Relaxed point defects in Mn2Rh3Sb (P-3m1)

Each is one defect in a periodic cell, named by the atoms that it adds and removes. Nearby atoms may have rearranged, and its site needn't be the most stable one. Unless it was free, the lattice is the bulk crystal's, which may come from another functional.

One interstitial H atom (HMn12Rh18Sb6, net moment 55.8 μB), relaxed in r2SCAN with the lattice free:
37
Lattice="-6.4259 -3.9149 -0.1373 6.4258 -3.915 -0.1374 0.0001 0.3913 10.7765" pbc="T T T"
Mn -2.163 -3.95 -0.132
H 0.002 -3.95 -0.132
Mn 2.167 -3.951 -0.132
Mn 0.002 -0.036 0.006
Rh -4.281 -2.655 0.811
Rh 4.285 -2.656 0.81
Rh 0.002 -2.569 0.868
Mn 0.002 -5.272 1.536
Mn -2.158 -1.32 1.672
Mn 2.162 -1.32 1.672
Rh -2.131 -3.953 2.557
Rh 2.135 -3.953 2.557
Rh 0.002 -0.042 2.696
Sb -4.277 -2.601 3.48
Sb 0.002 -2.597 3.517
Sb 4.282 -2.601 3.48
Rh 0.002 -5.18 4.277
Rh -2.143 -1.256 4.43
Rh 2.147 -1.256 4.43
Mn -2.14 -3.755 5.257
Mn 2.144 -3.755 5.257
Mn 0.002 0.16 5.394
Rh -2.143 -6.254 6.083
Rh 2.147 -6.254 6.083
Rh 0.002 -2.329 6.236
Sb -4.277 -4.909 7.033
Sb 0.002 -4.912 6.997
Sb 4.282 -4.909 7.033
Rh 0.002 -7.468 7.817
Rh -2.131 -3.557 7.957
Rh 2.135 -3.557 7.957
Mn -4.263 -2.275 8.978
Mn 4.268 -2.275 8.978
Mn 0.002 -2.238 8.977
Rh 0.002 -4.941 9.645
Rh -4.281 -4.854 9.703
Rh 4.286 -4.854 9.703
